Relaxed structures from a DFT study of the reaction Zn* + TiCl4(g) → [1 Ti in Zn's place, with 2 Cl adsorbed]* + ZnCl2(g) at a top Zn atom (originally bonded to 3 O) on bare wurtzite ZnO(10-10)

They can include metastable forms and reference structures, such as a clean host or a free molecule. Learned potentials proposed many of the starting structures, and made any amorphous part.

A slab (Cl2O64TiZn63), relaxed in r2SCAN+rVV10 with the first 64 atoms held:
130
Lattice="12.232 0 0 -5.4269 10.9622 0 0 0 30" pbc="T T F"
O 2.527 0.332 6
O 8.643 0.332 6
O 4.228 3.072 6
O 10.344 3.072 6
O -0.187 5.813 6
O 5.929 5.813 6
O 1.514 8.554 6
O 7.63 8.554 6
Zn 0.992 1.289 6.344
Zn 7.108 1.289 6.344
Zn 2.693 4.03 6.344
Zn 8.809 4.03 6.344
Zn -1.722 6.77 6.344
Zn 4.394 6.77 6.344
Zn -0.02 9.511 6.344
Zn 6.096 9.511 6.344
Zn 3.892 1.382 6.815
Zn 10.008 1.382 6.815
Zn -0.522 4.123 6.815
Zn 5.593 4.123 6.815
Zn 1.179 6.863 6.815
Zn 7.295 6.863 6.815
Zn -3.236 9.604 6.815
Zn 2.88 9.604 6.815
O 5.562 0.35 6.964
O 11.678 0.35 6.964
O 1.147 3.091 6.964
O 7.263 3.091 6.964
O 2.848 5.832 6.964
O 8.964 5.832 6.964
O -1.566 8.572 6.964
O 4.55 8.572 6.964
O 3.349 1.715 8.765
O 9.465 1.715 8.765
O -1.066 4.455 8.765
O 5.05 4.455 8.765
O 0.635 7.196 8.765
O 6.751 7.196 8.765
O -3.779 9.936 8.765
O 2.336 9.936 8.765
Zn 6.102 0.01 8.878
Zn 12.218 0.01 8.878
Zn 1.687 2.75 8.878
Zn 7.803 2.75 8.878
Zn 3.389 5.491 8.878
Zn 9.505 5.491 8.878
Zn -1.026 8.231 8.878
Zn 5.09 8.231 8.878
Zn 3.021 0.02 9.675
Zn 9.136 0.02 9.675
Zn 4.722 2.76 9.675
Zn 10.838 2.76 9.675
Zn 0.307 5.501 9.675
Zn 6.423 5.501 9.675
Zn 2.008 8.242 9.675
Zn 8.124 8.242 9.675
O 0.285 1.722 9.758
O 6.401 1.722 9.758
O 1.986 4.463 9.758
O 8.102 4.463 9.758
O -2.428 7.203 9.758
O 3.688 7.203 9.758
O -0.727 9.944 9.758
O 5.389 9.944 9.758
O 7.586 8.578 11.528
O 2.495 0.347 11.572
O 8.599 0.356 11.556
Zn 0.821 1.394 11.636
Zn 6.913 1.403 11.646
O 4.222 3.074 11.617
O 10.319 3.091 11.567
Zn 2.545 4.116 11.637
Zn 8.627 4.112 11.63
O -0.202 5.819 11.563
O 5.898 5.829 11.572
Zn -1.87 6.856 11.605
Zn 4.218 6.867 11.637
O 1.483 8.563 11.567
Zn -0.183 9.628 11.631
Zn 5.916 9.614 11.638
Zn 9.992 1.381 12.45
Zn -0.509 4.112 12.448
Zn 1.19 6.852 12.449
Zn 7.317 6.864 12.413
Zn -3.231 9.579 12.414
O 5.556 0.344 12.55
O 11.667 0.355 12.536
Zn 3.876 1.352 12.53
O 7.26 3.089 12.549
Zn 5.611 4.147 12.532
O 8.973 5.831 12.496
O -1.569 8.554 12.498
O 4.533 8.571 12.537
Zn 2.869 9.616 12.45
O 1.154 3.087 12.557
O 2.849 5.817 12.559
O 6.862 7.329 14.29
O -3.848 9.782 14.29
O 9.437 1.718 14.361
O -1.095 4.522 14.362
Zn 9.429 5.494 14.396
O 0.565 7.192 14.361
Zn -1.061 8.294 14.397
O 2.323 9.96 14.361
Zn -0.017 0.044 14.461
Zn 6.051 0.034 14.508
O 3.324 1.62 14.463
Zn 1.697 2.729 14.501
Zn 7.755 2.782 14.509
O 5.125 4.521 14.464
Zn 3.408 5.488 14.501
Zn 5.056 8.218 14.461
Zn -1.27 2.701 14.959
Zn 4.836 2.692 15.006
Zn 0.508 5.375 14.965
Zn 2.121 8.155 14.958
Zn 3.896 10.868 14.976
O -2.685 7.361 15.111
O 0.269 1.732 15.268
O 6.387 1.728 15.306
O 2.04 4.427 15.307
O 8.112 4.485 15.257
O 3.674 7.209 15.269
O -0.745 9.922 15.257
O 5.451 9.904 15.268
Zn 6.548 5.526 15.389
Ti 8.071 8.277 15.369
Zn -2.372 10.861 15.388
Cl 6.855 7.029 17.146
Cl -3.585 9.922 17.145

A slab (Cl2O64TiZn63), relaxed in r2SCAN+rVV10 with the first 64 atoms held:
130
Lattice="12.232 0 0 -5.4269 10.9622 0 0 0 30" pbc="T T F"
O 2.527 0.332 6
O 8.643 0.332 6
O 4.228 3.072 6
O 10.344 3.072 6
O -0.187 5.813 6
O 5.929 5.813 6
O 1.514 8.554 6
O 7.63 8.554 6
Zn 0.992 1.289 6.344
Zn 7.108 1.289 6.344
Zn 2.693 4.03 6.344
Zn 8.809 4.03 6.344
Zn -1.722 6.77 6.344
Zn 4.394 6.77 6.344
Zn -0.02 9.511 6.344
Zn 6.096 9.511 6.344
Zn 3.892 1.382 6.815
Zn 10.008 1.382 6.815
Zn -0.522 4.123 6.815
Zn 5.593 4.123 6.815
Zn 1.179 6.863 6.815
Zn 7.295 6.863 6.815
Zn -3.236 9.604 6.815
Zn 2.88 9.604 6.815
O 5.562 0.35 6.964
O 11.678 0.35 6.964
O 1.147 3.091 6.964
O 7.263 3.091 6.964
O 2.848 5.832 6.964
O 8.964 5.832 6.964
O -1.566 8.572 6.964
O 4.55 8.572 6.964
O 3.349 1.715 8.765
O 9.465 1.715 8.765
O -1.066 4.455 8.765
O 5.05 4.455 8.765
O 0.635 7.196 8.765
O 6.751 7.196 8.765
O -3.779 9.936 8.765
O 2.336 9.936 8.765
Zn 6.102 0.01 8.878
Zn 12.218 0.01 8.878
Zn 1.687 2.75 8.878
Zn 7.803 2.75 8.878
Zn 3.389 5.491 8.878
Zn 9.505 5.491 8.878
Zn -1.026 8.231 8.878
Zn 5.09 8.231 8.878
Zn 3.021 0.02 9.675
Zn 9.136 0.02 9.675
Zn 4.722 2.76 9.675
Zn 10.838 2.76 9.675
Zn 0.307 5.501 9.675
Zn 6.423 5.501 9.675
Zn 2.008 8.242 9.675
Zn 8.124 8.242 9.675
O 0.285 1.722 9.758
O 6.401 1.722 9.758
O 1.986 4.463 9.758
O 8.102 4.463 9.758
O -2.428 7.203 9.758
O 3.688 7.203 9.758
O -0.727 9.944 9.758
O 5.389 9.944 9.758
O 4.196 3.085 11.544
O 8.618 0.33 11.565
O 2.518 0.362 11.604
Zn 0.835 1.406 11.635
Zn 6.929 1.372 11.644
O 10.33 3.087 11.565
Zn 2.538 4.135 11.643
Zn 8.644 4.117 11.621
O -0.229 5.832 11.559
O 5.908 5.845 11.551
Zn 4.214 6.844 11.641
Zn -1.897 6.87 11.618
O 7.588 8.549 11.591
O 1.475 8.574 11.561
Zn -0.189 9.634 11.628
Zn 5.911 9.606 11.635
Zn -0.507 4.12 12.446
Zn 5.634 4.098 12.433
Zn 1.175 6.86 12.435
Zn -3.242 9.599 12.417
O 11.686 0.345 12.532
Zn 3.919 1.433 12.532
Zn 10 1.381 12.45
O 7.298 3.063 12.516
O 2.82 5.837 12.548
O 8.95 5.836 12.505
Zn 7.272 6.832 12.497
O -1.585 8.577 12.512
Zn 2.88 9.587 12.457
O 5.548 0.341 12.553
O 1.152 3.094 12.558
O 4.553 8.547 12.552
O 5.072 4.481 14.22
O 9.45 1.729 14.359
O -1.101 4.507 14.357
Zn 9.416 5.454 14.394
O 0.571 7.208 14.353
Zn -1.037 8.288 14.399
O -3.793 9.844 14.431
O 2.303 9.936 14.361
Zn 6.055 0.045 14.513
Zn 12.175 0.059 14.464
O 3.397 1.776 14.451
Zn 1.706 2.773 14.507
Zn 7.741 2.782 14.492
Zn 3.424 5.454 14.498
O 6.823 7.195 14.495
Zn 5.042 8.206 14.489
Zn -1.247 2.691 14.97
Zn 0.479 5.399 14.967
Zn 2.139 8.129 14.972
Zn 3.853 10.882 14.964
Zn -2.245 10.96 15.021
O -2.625 7.317 15.08
O 5.416 9.915 15.24
O 0.304 1.725 15.275
O 6.38 1.728 15.262
O 2.005 4.466 15.312
O 8.098 4.486 15.278
O 3.68 7.18 15.286
Ti 8.118 8.22 15.317
O -0.756 9.915 15.308
Zn 4.857 2.844 15.361
Zn 6.398 5.27 15.439
Cl 5.151 4.349 17.169
Cl 7.757 8.473 17.482

A slab (Cl2O64TiZn63), relaxed in r2SCAN+rVV10 with the first 64 atoms held:
130
Lattice="12.232 0 0 -5.4269 10.9622 0 0 0 30" pbc="T T F"
O 2.527 0.332 6
O 8.643 0.332 6
O 4.228 3.072 6
O 10.344 3.072 6
O -0.187 5.813 6
O 5.929 5.813 6
O 1.514 8.554 6
O 7.63 8.554 6
Zn 0.992 1.289 6.344
Zn 7.108 1.289 6.344
Zn 2.693 4.03 6.344
Zn 8.809 4.03 6.344
Zn -1.722 6.77 6.344
Zn 4.394 6.77 6.344
Zn -0.02 9.511 6.344
Zn 6.096 9.511 6.344
Zn 3.892 1.382 6.815
Zn 10.008 1.382 6.815
Zn -0.522 4.123 6.815
Zn 5.593 4.123 6.815
Zn 1.179 6.863 6.815
Zn 7.295 6.863 6.815
Zn -3.236 9.604 6.815
Zn 2.88 9.604 6.815
O 5.562 0.35 6.964
O 11.678 0.35 6.964
O 1.147 3.091 6.964
O 7.263 3.091 6.964
O 2.848 5.832 6.964
O 8.964 5.832 6.964
O -1.566 8.572 6.964
O 4.55 8.572 6.964
O 3.349 1.715 8.765
O 9.465 1.715 8.765
O -1.066 4.455 8.765
O 5.05 4.455 8.765
O 0.635 7.196 8.765
O 6.751 7.196 8.765
O -3.779 9.936 8.765
O 2.336 9.936 8.765
Zn 6.102 0.01 8.878
Zn 12.218 0.01 8.878
Zn 1.687 2.75 8.878
Zn 7.803 2.75 8.878
Zn 3.389 5.491 8.878
Zn 9.505 5.491 8.878
Zn -1.026 8.231 8.878
Zn 5.09 8.231 8.878
Zn 3.021 0.02 9.675
Zn 9.136 0.02 9.675
Zn 4.722 2.76 9.675
Zn 10.838 2.76 9.675
Zn 0.307 5.501 9.675
Zn 6.423 5.501 9.675
Zn 2.008 8.242 9.675
Zn 8.124 8.242 9.675
O 0.285 1.722 9.758
O 6.401 1.722 9.758
O 1.986 4.463 9.758
O 8.102 4.463 9.758
O -2.428 7.203 9.758
O 3.688 7.203 9.758
O -0.727 9.944 9.758
O 5.389 9.944 9.758
O 10.308 3.077 11.542
O -0.211 5.839 11.539
O 2.497 0.324 11.575
O 8.641 0.362 11.595
Zn 0.818 1.384 11.63
Zn 6.95 1.391 11.648
O 4.211 3.09 11.559
Zn 2.533 4.143 11.633
Zn 8.646 4.112 11.633
O 5.889 5.842 11.571
Zn -1.882 6.844 11.624
Zn 4.195 6.871 11.635
O 1.482 8.537 11.595
O 7.582 8.586 11.564
Zn -0.171 9.61 11.628
Zn 5.897 9.634 11.636
Zn 3.899 1.379 12.434
Zn -0.486 4.098 12.418
Zn 5.614 4.114 12.438
Zn 7.303 6.866 12.405
Zn -3.221 9.57 12.42
O 11.672 0.351 12.537
Zn 10.018 1.435 12.546
O 1.175 3.071 12.497
O 2.829 5.839 12.538
O 8.934 5.838 12.512
Zn 1.137 6.821 12.538
O -1.564 8.557 12.53
O 4.54 8.566 12.536
Zn 2.865 9.609 12.461
O 5.564 0.34 12.553
O 7.274 3.084 12.572
O -1.074 4.491 14.197
O 3.315 1.734 14.334
O 5.014 4.489 14.333
Zn 9.51 5.425 14.408
O 6.805 7.267 14.4
Zn -1.005 8.243 14.426
O -3.806 9.857 14.406
O 2.338 9.928 14.397
Zn 6.089 0.012 14.511
Zn 12.145 0.114 14.473
O 9.533 1.783 14.475
Zn 1.624 2.811 14.462
Zn 7.825 2.763 14.54
Zn 3.308 5.501 14.483
O 0.572 7.12 14.472
Zn 5.001 8.258 14.462
Zn 4.862 2.682 14.955
Zn 6.527 5.402 14.979
Zn 2.119 8.109 15.01
Zn -2.26 10.937 14.985
Zn 3.879 10.923 15.002
O -2.655 7.329 15.055
O 0.291 1.745 15.269
O 6.403 1.725 15.289
O 1.976 4.469 15.281
O 8.095 4.515 15.284
O 3.701 7.185 15.296
Ti 8.11 8.251 15.293
O -0.755 9.919 15.284
O 5.429 9.921 15.255
Zn -1.241 2.865 15.367
Zn 0.303 5.328 15.375
Cl -0.996 4.435 17.118
Cl 7.752 8.485 17.459
